Relaxed surfaces of RbScHf3N5 (R3m)

Miller indices refer to the conventional cell with roughly a = 3.2 Å, c = 43.4 Å. A slab's termination, or an adsorbate's site, needn't be the most stable one. Unless it was free, the lattice is the bulk crystal's, which may come from another functional.

A (0001) slab (6 Hf, 10 N, 2 Rb and 2 Sc atoms), relaxed in r2SCAN with the first 10 atoms held:
20
Lattice="3.2363 0 0 0 5.6054 0 0 0 30.4753" pbc="T T F"
N 0 0 12.688
N 1.618 2.803 12.688
Hf 0 1.868 13.998
Hf 1.618 4.671 13.998
N 1.618 0.934 15.238
N 0 3.737 15.238
Sc 0 0 16.583
Sc 1.618 2.803 16.583
N 0 1.868 17.853
N 1.618 4.671 17.853
Rb 0 0.069 8.063
N 0 1.847 10.31
N 1.618 4.692 10.266
Hf 1.618 0.942 11.239
Hf 0 3.725 11.165
Hf 1.618 0.924 19.275
Hf 0 3.749 19.347
N 0 0.022 20.218
N 1.618 2.781 20.26
Rb 0 1.801 22.391

A (1 0 -1 10) slab (15 Hf, 25 N, 5 Rb and 5 Sc atoms), relaxed in r2SCAN with the first 12 atoms held:
50
Lattice="3.2363 0 0 0 17.3124 0 0 0 26.2458" pbc="T T F"
N 1.618 5.811 11.217
N 0 12.202 12.669
Hf 1.618 13.521 12.933
N 0 15.241 12.94
Hf 1.618 16.847 13.02
N 0 1.084 13.137
Rb 1.618 9.739 13.138
Sc 1.618 2.72 13.198
N 0 4.293 13.299
Hf 1.618 5.992 13.32
N 0 7.323 13.577
N 1.618 13.714 15.029
Rb 1.618 6.642 7.707
N 0 9.274 7.923
Hf 1.618 10.459 8.213
N 0 12.367 8.309
Hf 1.618 13.829 8.494
N 0 15.374 8.492
N 0 1.248 8.63
Sc 1.618 17.021 8.624
Hf 1.618 2.85 8.816
N 0 4.211 8.804
N 1.618 10.653 10.289
Rb 0 8.145 10.601
Hf 0 11.945 10.585
N 1.618 13.712 10.578
Hf 0 15.38 10.735
N 1.618 16.908 10.787
Sc 0 1.158 10.927
N 1.618 2.808 10.892
Hf 0 4.537 10.921
Hf 0 1.029 15.307
Hf 0 14.986 15.33
N 1.618 16.718 15.345
N 1.618 2.613 15.486
Sc 0 4.241 15.489
N 1.618 5.794 15.638
Hf 0 7.545 15.681
Rb 0 11.345 15.683
N 1.618 8.861 15.954
Hf 1.618 16.647 17.445
N 0 15.314 17.453
N 0 0.989 17.628
Hf 1.618 2.553 17.58
N 0 4.013 17.749
Sc 1.618 5.749 17.787
N 0 7.173 17.916
Hf 1.618 9.023 18.028
N 0 10.236 18.336
Rb 1.618 12.719 18.66
